Relaxed structures: Mg3InGaO6

In Mg3InGaO6, every In atom was replaced by Al or Sc. Each began in the structure of Mg3InGaO6, and the atoms and the lattice relaxed within its symmetry.

Mg3InGaO6 (R3m), relaxed in r2SCAN (our DFT code):
{"group": "R3m", "cell": {"a": 3.319, "c": 40.594}, "sites": [["Ga", "3a", 0, 0, 0.6059], ["In", "3a", 0, 0, 0.7416], ["Mg", "3a", 0, 0, 0.483], ["Mg", "3a", 0, 0, 0.8791], ["Mg", "3a", 0, 0, 0], ["O", "3a", 0, 0, 0.048], ["O", "3a", 0, 0, 0.4346], ["O", "3a", 0, 0, 0.5581], ["O", "3a", 0, 0, 0.6533], ["O", "3a", 0, 0, 0.8307], ["O", "3a", 0, 0, 0.9388]]}

Mg3InGaO6 (R3m), relaxed in LDA (VASP):
{"group": "R3m", "cell": {"a": 3.294, "c": 40.227}, "sites": [["Ga", "3a", 0, 0, 0.3942], ["In", "3a", 0, 0, 0.2583], ["Mg", "3a", 0, 0, 0.1209], ["Mg", "3a", 0, 0, 0.5169], ["Mg", "3a", 0, 0, 0], ["O", "3a", 0, 0, 0.0614], ["O", "3a", 0, 0, 0.1693], ["O", "3a", 0, 0, 0.3466], ["O", "3a", 0, 0, 0.4421], ["O", "3a", 0, 0, 0.5653], ["O", "3a", 0, 0, 0.9519]]}

Mg3InGaO6 (R3m), relaxed in r2SCAN+D3(BJ)-ATM (our DFT code):
{"group": "R3m", "cell": {"a": 3.312, "c": 40.49}, "sites": [["Ga", "3a", 0, 0, 0.3941], ["In", "3a", 0, 0, 0.2584], ["Mg", "3a", 0, 0, 0], ["Mg", "3a", 0, 0, 0.1209], ["Mg", "3a", 0, 0, 0.5169], ["O", "3a", 0, 0, 0.0613], ["O", "3a", 0, 0, 0.1693], ["O", "3a", 0, 0, 0.3467], ["O", "3a", 0, 0, 0.442], ["O", "3a", 0, 0, 0.5653], ["O", "3a", 0, 0, 0.952]]}

Mg3AlGaO6 (R3m), relaxed in LDA (VASP):
{"group": "R3m", "cell": {"a": 3.16, "c": 40.294}, "sites": [["Al", "3a", 0, 0, 0.7415], ["Ga", "3a", 0, 0, 0.607], ["Mg", "3a", 0, 0, 0.0041], ["Mg", "3a", 0, 0, 0.4788], ["Mg", "3a", 0, 0, 0.8766], ["O", "3a", 0, 0, 0.0526], ["O", "3a", 0, 0, 0.4303], ["O", "3a", 0, 0, 0.5582], ["O", "3a", 0, 0, 0.6557], ["O", "3a", 0, 0, 0.8282], ["O", "3a", 0, 0, 0.9402]]}

Mg3ScGaO6 (R3m), relaxed in r2SCAN (our DFT code):
{"group": "R3m", "cell": {"a": 3.287, "c": 40.473}, "sites": [["Ga", "3a", 0, 0, 0.3937], ["Mg", "3a", 0, 0, 0.1215], ["Mg", "3a", 0, 0, 0.5182], ["Mg", "3a", 0, 0, 0.9987], ["O", "3a", 0, 0, 0.0608], ["O", "3a", 0, 0, 0.1701], ["O", "3a", 0, 0, 0.3459], ["O", "3a", 0, 0, 0.4419], ["O", "3a", 0, 0, 0.5668], ["O", "3a", 0, 0, 0.9505], ["Sc", "3a", 0, 0, 0.2584]]}

Mg3ScGaO6 (R3m), relaxed in LDA (VASP):
{"group": "R3m", "cell": {"a": 3.257, "c": 40.085}, "sites": [["Ga", "3a", 0, 0, 0.6063], ["Mg", "3a", 0, 0, 0.0015], ["Mg", "3a", 0, 0, 0.4816], ["Mg", "3a", 0, 0, 0.8783], ["O", "3a", 0, 0, 0.0497], ["O", "3a", 0, 0, 0.4331], ["O", "3a", 0, 0, 0.5579], ["O", "3a", 0, 0, 0.6543], ["O", "3a", 0, 0, 0.8297], ["O", "3a", 0, 0, 0.9391], ["Sc", "3a", 0, 0, 0.7417]]}

Mg3ScGaO6 (R3m), relaxed in r2SCAN+D3(BJ)-ATM (our DFT code):
{"group": "R3m", "cell": {"a": 3.279, "c": 40.362}, "sites": [["Ga", "3a", 0, 0, 0.3938], ["Mg", "3a", 0, 0, 0.1216], ["Mg", "3a", 0, 0, 0.5182], ["Mg", "3a", 0, 0, 0.9987], ["O", "3a", 0, 0, 0.0609], ["O", "3a", 0, 0, 0.1702], ["O", "3a", 0, 0, 0.3459], ["O", "3a", 0, 0, 0.442], ["O", "3a", 0, 0, 0.5668], ["O", "3a", 0, 0, 0.9505], ["Sc", "3a", 0, 0, 0.2583]]}
